Relaxed structures from a DFT study of these cases:
- W on Ga's site with added H near the interface of amorphous HfO2 on amorphous InGa3Zn2O8
- W on Ga's site near the interface of amorphous HfO2 on amorphous InGa3Zn2O8

They can include metastable forms and reference structures, such as a clean host or a free molecule. Learned potentials proposed many of the starting structures, and made any amorphous part.

A periodic cell (Ga29Hf40In10O160WZn20, charge +1), relaxed in r2SCAN:
260
Lattice="11 0 0 0 11 0 0 0 25.96" pbc="T T T"
O 6.261 8.398 0.019
Ga 0.872 4.849 0.183
O 0.638 1.337 0.399
Ga 1.809 9.369 0.561
O 4.283 10.994 0.672
O 4.513 5.747 0.755
O 0.49 8.101 0.857
O 3.441 8.459 0.934
Zn 4.767 1.896 0.967
O 10.271 5.846 0.963
In 9.755 2.429 1.095
O 7.705 9.963 1.311
Zn 7.276 0.846 1.67
O 1.824 5.523 1.68
O 7.183 5.855 1.692
Zn 7.09 7.97 1.772
In 9.792 9.802 1.826
Zn 5.697 4.563 2.039
O 1.054 10.376 1.968
Ga 1.422 1.3 2.136
O 6.236 2.618 2.113
Ga 4.51 9.778 2.091
O 3.172 2.035 2.187
Ga 0.52 6.795 2.277
O 0.606 3.041 2.395
O 9.03 7.799 2.356
O 9.358 0.849 2.486
Ga 8.911 5.63 2.478
In 3.484 6.764 2.473
O 8.945 3.736 2.575
Zn 2.615 3.849 2.693
O 5.256 8.092 2.873
O 5.795 0.062 2.982
O 1.728 7.862 3.183
O 4.238 4.881 3.38
O 3.379 10.177 3.503
Zn 7.578 2.823 3.577
O 10.59 5.84 3.587
Zn 4.093 1.033 3.701
Ga 1.543 9.677 3.736
Ga 0.131 4.085 3.87
O 10.311 9.623 4.043
O 1.19 0.77 4.083
O 8.164 6.076 4.233
In 10.106 0.789 4.506
In 9.107 7.928 4.527
Ga 6.788 10.659 4.451
O 1.865 4.275 4.583
Ga 5.497 7.924 4.712
O 7.161 8.901 4.73
O 8.045 0.989 4.943
O 3.498 6.874 4.873
O 10.212 2.986 5.036
O 6.557 3.525 5.015
Ga 3.449 5.02 5.155
O 3.707 2.02 5.254
Ga 7.122 5.171 5.362
O 1.65 9.344 5.602
O 5.94 6.484 5.734
O 5.882 0.244 5.953
In 1.937 1.297 6.013
Ga 2.772 8.023 6.078
Zn 5.085 2.901 6.198
O 4.59 8.69 6.333
O 10.858 0.386 6.575
O 9.836 7.873 6.62
Zn 0.082 9.371 6.718
Ga 7.466 1.08 6.766
Ga 10.439 3.327 6.805
O 4.123 4.568 6.841
O 7.884 5.049 7.125
Ga 4.759 10.383 7.095
O 1.115 2.768 7.284
O 3.072 0.065 7.395
O 10.404 5.112 7.383
Zn 5.483 7.155 7.417
O 6.347 2.31 7.578
O 9.104 2.301 7.622
W 8.948 6.469 7.648
O 2.1 7.415 7.675
O 8.359 10.712 7.736
O 7.476 7.614 8.044
Ga 9.954 0.586 8.244
Zn 0.945 5.937 8.223
O 5.832 10.383 8.575
O 0.428 9.903 8.673
In 7.705 3.535 8.773
Ga 4.175 4.64 8.786
Ga 7.465 9.425 8.844
Ga 2.251 10.389 8.909
Zn 1.75 2.667 9.027
O 4.566 6.654 8.967
O 3.761 2.842 9.128
O 10.382 7.029 9.102
Zn 5.447 1.526 9.162
O 6 4.6 9.533
O 2.359 5.456 9.549
Ga 2.856 7.402 9.452
O 3.504 9.186 9.519
O 1.941 0.808 9.982
Ga 10.775 8.745 10.015
O 9.888 0.979 10.064
O 7.136 1.997 10.136
O 8.949 9.295 10.077
In 6.293 6.533 10.33
O 6.436 8.742 10.405
O 8.854 4.075 10.533
Ga 9.545 5.837 10.47
O 1.409 7.894 10.606
O 4.799 0.664 10.725
O 1.077 3.162 10.735
Ga 4.895 9.846 10.665
Ga 8.294 0.888 11.045
O 8.189 6.842 11.115
Zn 0.492 0.468 11.165
In 3.322 1.993 11.211
Ga 1.793 4.819 11.383
Zn 7.217 3.414 11.643
O 3.507 4.036 11.634
O 10.943 5.394 11.612
Ga 7.972 8.753 11.66
O 0.072 9.608 11.831
O 5.024 6.675 11.943
In 10.255 3.147 12.029
O 7.681 10.604 12.196
O 4.578 9.387 12.393
O 8.313 2.036 12.549
Ga 1.149 8.042 12.494
Ga 4.643 5.044 12.58
O 10.957 1.288 12.83
O 2.095 6.311 12.803
O 2.799 0.936 12.919
O 6.168 4.117 12.981
Zn 5.705 8.066 13.242
O 1.248 3.725 13.302
O 7.608 8.166 13.344
O 10.605 7.454 13.431
Zn 10.363 10.382 13.471
Zn 3.469 10.219 13.626
O 9.677 4.203 13.791
Hf 0.212 5.541 13.839
O 2.131 8.627 14.034
Hf 7.4 0.776 14.11
Hf 1.548 1.949 14.097
O 4.248 5.212 14.415
Zn 8.918 7.446 14.556
O 5.719 2.007 14.721
Hf 3.161 6.925 14.717
O 8.915 10.65 14.74
O 4.908 7.925 14.99
O 0.527 10.791 15.041
Hf 5.713 3.998 15.07
O 8.453 2.117 15.342
O 1.619 5.682 15.34
O 6.104 10.588 15.273
O 3.021 2.439 15.489
O 3.289 10.565 15.524
O 7.308 5.044 15.589
O 10.043 5.949 15.596
O 0.389 2.195 15.751
Hf 9.118 4.078 15.804
Hf 9.935 0.842 16.105
Hf 4.586 0.97 16.124
O 7.935 7.878 16.166
Hf 1.554 9.462 16.157
Hf 6.152 8.853 16.449
O 2.681 7.668 16.601
O 10.977 8.105 16.701
O 5.384 3.945 17.045
O 10.942 4.121 17.048
Hf 1.819 2.991 17.149
Hf 0.666 6.202 17.07
O 10.116 10.38 17.499
O 5.941 1.202 17.612
O 5.463 7.18 17.567
O 8.43 4.27 17.717
Hf 9.127 8.492 17.747
Hf 6.841 5.625 17.811
O 9.513 1.833 17.878
O 3.485 1.867 17.885
O 4.922 9.716 17.926
O 7.482 9.697 17.907
O 2.134 10.1 17.893
O 2.17 4.831 18.002
Hf 3.669 8.078 18.441
O 1.035 1.79 18.562
O 8.228 6.845 18.688
Hf 5.266 2.836 18.806
Hf 10.048 3.648 18.899
O 10.742 5.765 18.906
O 1.645 7.518 18.991
Hf 6.4 10.939 19.219
Hf 10.06 0.42 19.252
Hf 2.664 0.5 19.32
O 6.073 4.764 19.429
O 10.125 8.438 19.548
O 3.825 6.451 19.673
O 6.909 2.094 19.797
Hf 1.772 5.623 19.92
O 4.619 0.933 19.993
O 3.246 9.422 20.095
O 8.351 10.808 20.121
O 0.763 10.791 20.181
O 0.723 3.901 20.326
O 8.853 4.528 20.274
O 4.171 3.441 20.43
Hf 9.455 6.503 20.449
O 9.851 2.084 20.457
Hf 0.957 8.774 20.517
O 6.126 9.742 20.924
O 2.356 1.598 21.137
Hf 4.736 5.322 21.175
Hf 7.605 3.256 21.28
O 0.4 6.79 21.274
O 8.045 7.685 21.323
Hf 0.552 2.287 21.526
O 2.652 5.591 21.748
Hf 8.085 9.63 21.803
Hf 4.362 9.044 21.866
O 10.255 9.467 21.933
Hf 4.206 2.006 21.994
O 6.633 4.903 21.986
O 5.28 7.178 22.017
O 2.276 8.44 22.153
O 6.222 2.141 22.508
O 9.131 5.725 22.499
O 4.233 10.963 22.528
O 8.707 2.796 22.926
O 4.234 3.968 22.896
Hf 7.224 6.68 22.949
O 0.49 3.468 23.129
Hf 1.626 6.764 23.075
O 0.422 0.933 23.237
O 7.147 8.722 23.474
O 8.652 10.759 23.488
Hf 10.647 10.152 23.735
Hf 9.674 4.355 23.847
O 3.173 1.717 24.025
O 0.332 8.211 23.977
O 4.259 8.921 24.024
Hf 7.111 2.209 24.399
O 3.088 6.353 24.419
O 0.302 5.792 24.52
O 5.775 5.965 24.47
Hf 3.93 10.863 24.56
O 6.079 0.32 24.712
Hf 1.276 2.167 24.669
Hf 4.136 4.478 24.772
O 8.438 6.674 24.756
O 8.028 3.962 25.019
O 1.928 10.312 24.971
Hf 7.489 9.937 25.134
O 5.428 3.015 25.401
Hf 10.185 7.364 25.394
Hf 4.616 7.455 25.361
O 10.675 3.498 25.53
O 2.331 3.816 25.485
O 9.597 9.427 25.503
Zn 7.204 5.503 25.788
O 8.228 1.321 25.894

A periodic cell (Ga29Hf40In10O160WZn20, charge +1, net moment 2 μB), relaxed in r2SCAN:
260
Lattice="11 0 0 0 11 0 0 0 25.96" pbc="T T T"
O 6.209 8.454 -0.002
Ga 0.777 4.963 0.113
O 0.574 1.389 0.451
Ga 1.774 9.423 0.566
O 4.273 10.938 0.629
O 4.485 5.781 0.707
Zn 4.814 1.816 0.948
O 10.209 5.91 0.899
O 0.408 8.194 0.917
O 3.367 8.457 0.937
In 9.745 2.485 1.107
O 7.706 10.015 1.271
O 1.774 5.68 1.554
Zn 7.316 0.895 1.681
O 7.145 5.867 1.682
Zn 7.016 8.025 1.759
In 9.769 9.864 1.821
Zn 2.59 3.832 1.897
Zn 5.69 4.539 1.884
O 1.016 10.41 1.984
O 3.152 1.953 2.07
O 6.255 2.628 2.084
Ga 4.461 9.775 2.107
Ga 1.39 1.306 2.191
Ga 0.511 6.879 2.295
O 8.938 7.828 2.32
O 0.697 3.133 2.416
O 9.3 0.925 2.526
Ga 8.874 5.709 2.489
In 3.49 6.745 2.476
O 8.96 3.809 2.56
O 5.745 0.097 2.87
O 5.246 8.106 2.852
O 4.043 4.614 3.018
O 1.736 7.876 3.287
Zn 7.508 3.059 3.545
O 10.55 5.884 3.517
O 3.312 10.255 3.486
Zn 4.066 1.086 3.686
Ga 1.479 9.738 3.767
Ga 0.125 4.143 3.871
O 10.263 9.679 4.016
O 1.128 0.803 4.119
O 8.143 6.106 4.303
Ga 6.67 10.677 4.368
In 8.975 8.034 4.454
In 10.003 0.834 4.577
O 3.697 6.63 4.66
O 7.055 8.935 4.723
Ga 3.454 4.43 4.754
Ga 5.481 7.816 4.753
O 1.63 4.581 4.891
O 3.592 2.373 5.046
O 10.186 2.996 5.02
O 6.541 3.656 5.042
O 7.979 0.754 5.158
Ga 7.207 5.239 5.585
O 1.551 9.226 5.599
O 5.508 0.36 5.675
Ga 2.663 7.807 5.68
In 1.919 1.423 6.015
O 6.067 6.582 5.991
O 4.35 8.649 6.042
Zn 5.13 2.858 6.209
O 9.717 7.943 6.466
O 3.943 4.483 6.563
O 10.924 0.495 6.658
Zn 10.994 9.468 6.674
Ga 10.404 3.478 6.772
Zn 1.719 5.076 6.846
Ga 4.599 10.241 6.841
Ga 7.136 0.624 6.876
O 10.689 5.294 6.98
Zn 4.565 6.243 7.093
O 3.037 0.105 7.32
O 1.212 3.04 7.259
O 8.129 5.052 7.271
O 2.391 6.889 7.337
O 6.382 2.205 7.541
W 9.326 6.55 7.675
O 9.347 2.485 7.868
O 8.492 10.701 7.853
O 6.036 10.376 8.026
Ga 9.962 0.754 8.293
O 7.696 7.529 8.29
O 0.461 9.676 8.617
In 7.702 3.453 8.752
Ga 7.547 9.327 8.782
Ga 2.238 10.301 8.799
Zn 1.728 2.729 9.041
O 4.52 6.396 9.014
Zn 5.429 1.418 9.09
O 3.809 2.788 9.167
O 10.141 6.649 9.271
Ga 2.652 7.142 9.284
O 3.416 8.964 9.356
Ga 4.195 4.549 9.645
O 6.154 4.501 9.85
O 2.366 5.322 9.759
O 1.88 0.737 9.852
In 6.404 6.647 9.998
O 7.09 1.894 10.119
Ga 10.797 8.845 10.149
O 9.908 0.942 10.169
O 8.995 9.254 10.204
O 6.414 8.852 10.319
O 4.649 0.397 10.462
O 8.87 4.046 10.559
O 1.264 7.753 10.564
Ga 4.71 9.6 10.648
O 1.258 3.011 10.874
Ga 9.516 5.764 10.855
Ga 8.258 0.83 11.055
In 3.323 1.854 11.124
Zn 0.565 0.518 11.204
O 8.128 6.825 11.198
O 3.765 4.038 11.541
Ga 1.875 4.737 11.529
Zn 7.171 3.422 11.572
Ga 7.916 8.751 11.695
O 10.977 5.194 11.759
O 5.245 6.654 11.805
O 0.228 9.641 11.902
In 10.239 3.044 12.056
O 7.601 10.601 12.24
O 4.409 9.204 12.374
O 8.327 2.017 12.532
Ga 1.179 7.984 12.493
Ga 4.885 5.087 12.564
O 2.136 6.308 12.825
O 2.951 0.944 12.928
O 0.091 1.303 12.922
O 6.28 4.045 13.091
Zn 5.706 7.981 13.205
O 1.489 3.778 13.348
O 10.593 7.358 13.36
O 7.598 8.202 13.398
Zn 10.424 10.396 13.493
Zn 3.461 10.162 13.651
O 9.815 4.076 13.88
Hf 0.262 5.487 13.905
Hf 7.438 0.777 14.12
Hf 1.739 2.004 14.114
O 2.104 8.578 14.086
O 4.288 5.231 14.343
Zn 8.954 7.459 14.548
Hf 3.182 6.91 14.733
O 8.949 10.653 14.738
O 5.778 1.972 14.783
O 4.929 7.914 14.975
Hf 5.639 3.947 15.119
O 0.498 10.679 15.094
O 6.123 10.56 15.265
O 8.528 2.106 15.36
O 1.667 5.657 15.388
O 3.205 2.529 15.503
O 3.249 10.604 15.507
O 7.264 4.999 15.639
O 10.049 5.937 15.605
O 0.595 2.087 15.782
Hf 9.082 4.077 15.834
Hf 10.01 0.832 16.101
Hf 4.641 0.902 16.159
O 7.973 7.86 16.168
Hf 1.568 9.421 16.186
Hf 6.183 8.829 16.429
O 2.726 7.658 16.625
O 10.992 8.076 16.732
O 10.959 4.08 17.028
O 5.368 3.993 17.115
Hf 0.664 6.171 17.092
Hf 1.889 2.987 17.174
O 10.101 10.375 17.512
O 6 1.229 17.623
O 5.495 7.198 17.594
O 8.45 4.268 17.765
Hf 6.843 5.607 17.838
Hf 9.134 8.485 17.759
O 4.913 9.767 17.837
O 3.519 1.827 17.884
O 9.584 1.838 17.873
O 7.476 9.67 17.915
O 2.143 10.089 17.919
O 2.174 4.829 18.026
Hf 3.695 8.095 18.447
O 1.092 1.821 18.607
O 8.239 6.838 18.709
Hf 5.282 2.832 18.833
Hf 10.093 3.646 18.915
O 10.758 5.758 18.916
O 1.671 7.529 19.014
Hf 6.429 10.952 19.209
Hf 10.085 0.428 19.258
Hf 2.69 0.498 19.332
O 6.137 4.731 19.49
O 10.132 8.434 19.559
O 3.85 6.437 19.654
O 6.934 2.098 19.812
Hf 1.793 5.638 19.934
O 4.645 0.955 19.997
O 3.304 9.436 20.091
O 8.367 10.819 20.103
O 0.783 10.794 20.189
O 8.908 4.531 20.316
O 4.164 3.461 20.434
O 0.751 3.92 20.36
O 9.9 2.084 20.455
Hf 9.454 6.518 20.468
Hf 0.955 8.785 20.513
O 6.13 9.762 20.896
O 2.377 1.583 21.158
Hf 4.734 5.347 21.189
Hf 7.575 3.317 21.266
O 0.398 6.803 21.288
O 8.047 7.714 21.331
Hf 0.586 2.296 21.537
O 2.667 5.643 21.757
Hf 8.08 9.662 21.794
Hf 4.381 9.084 21.87
O 10.252 9.481 21.939
Hf 4.213 2.037 22.007
O 6.622 4.951 22.017
O 5.263 7.211 22.006
O 2.27 8.486 22.137
O 4.263 0.003 22.537
O 6.218 2.193 22.513
O 9.108 5.778 22.537
O 8.711 2.815 22.888
O 4.22 3.999 22.902
Hf 7.196 6.74 22.958
O 0.546 3.483 23.15
Hf 1.621 6.821 23.071
O 0.406 0.973 23.262
O 7.046 8.803 23.424
O 8.636 10.785 23.47
Hf 10.637 10.187 23.736
Hf 9.69 4.348 23.791
O 3.164 1.77 24.048
O 0.373 8.274 24.023
O 4.182 8.948 24.022
Hf 7.11 2.272 24.402
O 3.053 6.354 24.421
O 0.249 5.848 24.46
O 5.747 6.007 24.465
Hf 3.908 10.895 24.561
O 6.073 0.388 24.723
Hf 1.262 2.168 24.71
Hf 4.131 4.518 24.776
O 8.361 6.878 24.764
O 8.027 4.059 24.956
O 1.883 10.411 24.992
Hf 7.462 9.972 25.109
O 5.431 3.07 25.425
Hf 10.147 7.433 25.394
Hf 4.572 7.498 25.365
O 10.666 3.536 25.511
O 9.582 9.492 25.478
O 2.334 3.835 25.645
Zn 7.233 5.597 25.765
O 8.243 1.41 25.876

A periodic cell (Ga29Hf40In10O160WZn20, charge +3), relaxed in r2SCAN:
260
Lattice="11 0 0 0 11 0 0 0 25.96" pbc="T T T"
O 6.195 8.478 0.022
Ga 0.794 4.984 0.119
O 0.572 1.393 0.464
Ga 1.782 9.439 0.571
O 4.277 10.941 0.639
O 4.508 5.798 0.727
Zn 4.821 1.819 0.929
O 10.226 5.925 0.924
O 0.412 8.217 0.973
O 3.364 8.458 0.968
In 9.753 2.499 1.104
O 7.718 10.018 1.29
O 1.789 5.702 1.578
Zn 7.317 0.899 1.667
O 7.165 5.861 1.707
Zn 7.021 8.027 1.746
Zn 5.695 4.524 1.845
In 9.783 9.879 1.807
Zn 2.607 3.829 1.87
O 1.027 10.421 2.012
O 3.165 1.947 2.076
O 6.266 2.623 2.104
Ga 4.467 9.776 2.103
Ga 1.399 1.318 2.184
Ga 0.546 6.896 2.329
O 8.935 7.835 2.332
O 0.72 3.138 2.429
O 9.319 0.932 2.533
Ga 8.905 5.73 2.479
In 3.528 6.727 2.463
O 9.011 3.827 2.6
O 5.758 0.096 2.869
O 5.257 8.109 2.877
O 4.052 4.58 3.015
O 1.763 7.873 3.392
Zn 7.517 3.091 3.529
O 10.567 5.911 3.542
O 3.338 10.266 3.503
Zn 4.093 1.104 3.667
Ga 1.514 9.773 3.777
Ga 0.106 4.147 3.855
O 1.13 0.806 4.143
O 10.247 9.688 4.065
O 8.192 6.115 4.363
In 8.968 8.055 4.438
Ga 6.679 10.674 4.357
In 9.998 0.837 4.563
Ga 3.438 4.444 4.742
O 3.701 6.569 4.656
Ga 5.479 7.83 4.759
O 7.061 8.941 4.775
O 1.605 4.56 4.925
O 10.184 2.983 5.013
O 3.593 2.364 5.056
O 6.563 3.646 5.06
O 7.98 0.744 5.165
Ga 7.16 5.256 5.562
Ga 2.6 7.771 5.574
O 1.574 9.269 5.614
O 5.501 0.345 5.665
In 1.939 1.417 6.007
O 6.05 6.599 6.007
O 4.298 8.62 6.015
Zn 5.128 2.858 6.204
O 9.839 7.866 6.49
O 3.939 4.478 6.561
O 10.928 0.536 6.673
Zn 0.035 9.518 6.669
Ga 10.428 3.402 6.757
Ga 4.582 10.21 6.805
Ga 7.114 0.593 6.863
Zn 1.756 5.029 6.863
O 10.58 5.242 6.996
Zn 4.508 6.273 7.069
O 3.047 0.11 7.316
O 1.222 3.035 7.261
O 8.066 5.109 7.308
O 2.337 6.871 7.287
O 6.377 2.181 7.536
W 9.293 6.531 7.606
O 8.496 10.662 7.813
O 9.327 2.485 7.863
O 6.041 10.312 7.979
O 7.775 7.513 8.194
Ga 9.935 0.74 8.29
O 0.457 9.695 8.605
In 7.683 3.425 8.77
Ga 7.54 9.316 8.772
Ga 2.245 10.313 8.799
O 4.482 6.399 8.999
Zn 5.395 1.44 9.079
Zn 1.709 2.726 9.051
O 3.785 2.78 9.156
O 10.11 6.633 9.186
Ga 2.603 7.13 9.256
O 3.383 8.946 9.342
Ga 4.157 4.542 9.627
O 2.326 5.303 9.722
O 1.842 0.749 9.823
O 6.118 4.493 9.802
O 9.88 0.907 10.144
O 7.058 1.878 10.12
In 6.321 6.613 10.066
Ga 10.797 8.891 10.151
O 8.979 9.22 10.159
O 6.399 8.81 10.263
O 4.58 0.37 10.381
O 8.84 4.04 10.539
O 1.214 7.731 10.529
Ga 4.699 9.584 10.626
Ga 9.502 5.752 10.829
O 1.232 3.001 10.866
Ga 8.245 0.833 11.062
In 3.297 1.844 11.128
O 8.111 6.822 11.108
Zn 0.552 0.543 11.2
O 3.735 4.03 11.52
Ga 1.844 4.722 11.527
Zn 7.157 3.416 11.589
O 10.949 5.187 11.736
Ga 7.919 8.742 11.679
O 5.181 6.647 11.833
O 0.223 9.644 11.884
In 10.217 3.061 12.097
O 7.607 10.576 12.216
O 4.46 9.235 12.364
O 8.301 2.018 12.525
Ga 1.161 7.961 12.48
Ga 4.816 5.074 12.592
O 2.119 6.28 12.799
O 2.889 0.908 12.896
O 0.032 1.295 12.894
O 6.249 4.063 13.07
Zn 5.71 7.985 13.223
O 1.43 3.739 13.341
O 10.576 7.347 13.332
O 7.61 8.145 13.359
Zn 10.429 10.392 13.5
Zn 3.458 10.147 13.644
O 9.766 4.11 13.877
Hf 0.25 5.485 13.91
O 2.099 8.571 14.048
Hf 7.422 0.779 14.143
Hf 1.683 1.95 14.134
O 4.272 5.223 14.372
Zn 8.939 7.428 14.565
Hf 3.176 6.923 14.746
O 8.957 10.659 14.733
O 5.757 1.986 14.79
O 4.925 7.92 14.977
Hf 5.675 3.969 15.128
O 0.559 10.776 15.06
O 6.126 10.569 15.259
O 8.495 2.111 15.361
O 1.656 5.668 15.386
O 3.137 2.471 15.503
O 3.269 10.572 15.502
O 7.291 5.018 15.637
O 10.049 5.944 15.606
O 0.507 2.175 15.768
Hf 9.099 4.074 15.864
Hf 9.995 0.855 16.104
Hf 4.621 0.909 16.171
O 7.965 7.877 16.171
Hf 1.554 9.453 16.196
Hf 6.179 8.849 16.445
O 2.711 7.686 16.618
O 10.985 8.097 16.712
O 5.365 4.016 17.107
O 10.956 4.121 17.06
Hf 0.67 6.198 17.104
Hf 1.867 3.01 17.174
O 10.142 10.394 17.498
O 5.993 1.252 17.622
O 5.487 7.223 17.598
O 8.443 4.29 17.778
Hf 6.847 5.638 17.846
Hf 9.136 8.509 17.76
O 4.913 9.797 17.841
O 3.514 1.859 17.892
O 9.568 1.862 17.869
O 7.487 9.706 17.906
O 2.146 10.112 17.916
O 2.178 4.849 18.03
Hf 3.688 8.12 18.451
O 1.078 1.83 18.594
O 8.241 6.866 18.713
Hf 5.28 2.858 18.83
Hf 10.087 3.672 18.935
O 10.759 5.785 18.932
O 1.666 7.548 19.009
Hf 6.434 10.981 19.212
Hf 2.691 0.522 19.337
Hf 10.09 0.452 19.252
O 6.132 4.763 19.489
O 10.134 8.46 19.56
O 3.848 6.47 19.664
O 6.93 2.123 19.817
Hf 1.795 5.657 19.941
O 4.646 0.977 20.003
O 3.3 9.459 20.093
O 8.374 10.839 20.107
O 0.783 10.817 20.192
O 8.907 4.558 20.335
O 4.169 3.484 20.438
O 0.755 3.936 20.366
O 9.902 2.103 20.458
Hf 9.458 6.545 20.477
Hf 0.956 8.808 20.517
O 6.134 9.784 20.897
O 2.379 1.603 21.162
Hf 4.739 5.372 21.187
Hf 7.575 3.334 21.276
O 0.401 6.826 21.299
O 8.048 7.736 21.342
Hf 0.588 2.313 21.543
O 2.672 5.663 21.765
Hf 8.081 9.684 21.796
Hf 4.385 9.103 21.869
Hf 4.221 2.054 22
O 6.625 4.973 22.023
O 5.267 7.231 22.021
O 10.258 9.492 21.951
O 2.272 8.508 22.144
O 4.27 0.021 22.545
O 6.224 2.212 22.532
O 9.111 5.804 22.564
O 8.715 2.831 22.902
O 4.226 4.013 22.905
Hf 7.199 6.76 22.964
Hf 1.627 6.843 23.073
O 0.558 3.496 23.165
O 0.416 0.986 23.272
O 7.039 8.825 23.433
O 8.642 10.794 23.488
Hf 10.643 10.202 23.741
Hf 9.704 4.363 23.796
O 4.178 8.965 24.03
O 3.176 1.793 24.068
O 0.39 8.296 24.057
Hf 7.125 2.295 24.409
O 3.052 6.359 24.441
O 0.254 5.87 24.479
O 5.751 6.023 24.481
Hf 3.92 10.914 24.561
Hf 1.269 2.177 24.716
O 6.087 0.408 24.75
Hf 4.135 4.529 24.767
O 8.363 6.926 24.794
O 8.044 4.079 24.975
O 1.896 10.437 25.013
Hf 7.468 9.977 25.11
Hf 10.157 7.449 25.415
Hf 4.571 7.512 25.357
O 5.445 3.099 25.456
O 10.684 3.555 25.526
O 9.599 9.514 25.506
O 2.347 3.848 25.677
Zn 7.245 5.621 25.772
O 8.254 1.435 25.898
